Relaxed structures: Fm-3m Ag(111) on Fm-3m CaO(100)

5 cells of Ag(111) on 3 of CaO(100), with [1-21] along [001]; the film is strained by −0.4% and −4.1% in the plane and +2.0% along its normal. The learned potential PET-MAD placed the film on the substrate, for up to three pairs of terminations. DFT then relaxed up to 6 Å on each side of the interface, with the rest of the substrate held and the rest of the film rigid, and the same atoms of each slab alone.

The interface (Ag25Ca24O24), relaxed in r2SCAN+rVV10:
73
Lattice="3.3892 3.3892 0 -6.7783 3.3892 0 0 0 43.2" pbc="T T F"
Ca -1.694 1.692 6.974
O -3.39 3.386 7.005
O -0.001 3.386 7.005
Ca -5.083 5.081 6.974
Ca -1.694 5.081 6.974
O -3.39 6.775 7.005
O -1.695 1.694 9.35
O 1.694 1.694 9.35
Ca -3.389 3.388 9.34
Ca 0.001 3.388 9.34
O -1.695 5.084 9.35
Ca -3.389 6.777 9.34
O 0 0 11.732
Ca -1.695 1.695 11.732
Ca 1.695 1.695 11.732
O -3.389 3.389 11.732
O 0 3.389 11.732
Ca -1.695 5.084 11.732
Ca 0 0 14.128
O -1.695 1.695 14.128
O 1.695 1.695 14.128
Ca -3.389 3.389 14.128
Ca 0 3.389 14.128
O -1.695 5.084 14.128
O 0 0 16.524
Ca -1.695 1.695 16.524
Ca 1.695 1.695 16.524
O -3.389 3.389 16.524
O 0 3.389 16.524
Ca -1.695 5.084 16.524
Ca 0 0 18.921
O -1.695 1.695 18.921
O 1.695 1.695 18.921
Ca -3.389 3.389 18.921
Ca 0 3.389 18.921
O -1.695 5.084 18.921
Ca -1.692 1.694 21.308
Ca 1.694 1.697 21.308
O -3.388 3.39 21.309
O -0.003 3.394 21.314
Ca -1.694 5.084 21.31
O -3.384 6.775 21.314
O -1.702 1.704 23.622
O -5.074 5.077 23.621
Ca -0.007 0.009 23.701
Ca -3.388 3.39 23.671
Ca 0.01 3.382 23.701
O -1.693 5.085 23.676
Ag -1.678 5.093 26.281
Ag -2.33 2.359 26.541
Ag -4.409 4.441 26.544
Ag -0.317 0.351 26.78
Ag 0.361 3.063 26.778
Ag -3.922 2.856 28.91
Ag -1.225 3.567 29.009
Ag -3.212 5.555 29.018
Ag 0.862 1.515 29.088
Ag 1.513 4.253 29.086
Ag -0.686 2.049 31.413
Ag 2.025 2.726 31.413
Ag -5.431 3.404 31.413
Ag -2.72 4.082 31.413
Ag -0.008 4.76 31.413
Ag -0.206 0.496 33.801
Ag -2.239 2.529 33.801
Ag 0.472 3.207 33.801
Ag -4.273 4.563 33.801
Ag -1.561 5.241 33.801
Ag -1.768 0.972 36.219
Ag 0.944 1.65 36.219
Ag -3.801 3.006 36.219
Ag -1.09 3.683 36.219
Ag -3.123 5.717 36.219

The strained slab of Fm-3m Ag(111) alone (Ag25), relaxed in r2SCAN+rVV10:
25
Lattice="3.3892 3.3892 0 -6.7783 3.3892 0 0 0 23.04" pbc="T T F"
Ag -0.318 0.356 6.718
Ag -2.352 2.389 6.716
Ag 0.359 3.068 6.717
Ag -4.385 4.423 6.715
Ag -1.674 5.101 6.718
Ag 0.839 1.516 9.13
Ag -3.906 2.871 9.13
Ag -1.195 3.549 9.13
Ag 1.517 4.227 9.13
Ag -3.228 5.583 9.13
Ag -0.708 2.007 11.52
Ag 2.003 2.685 11.52
Ag -5.453 3.362 11.52
Ag -2.741 4.04 11.52
Ag -0.03 4.718 11.52
Ag -0.227 0.454 13.907
Ag -2.261 2.487 13.907
Ag 0.45 3.165 13.907
Ag -4.295 4.521 13.907
Ag -1.583 5.199 13.907
Ag -1.789 0.93 16.325
Ag 0.922 1.608 16.325
Ag -3.823 2.964 16.325
Ag -1.112 3.641 16.325
Ag -3.145 5.675 16.325
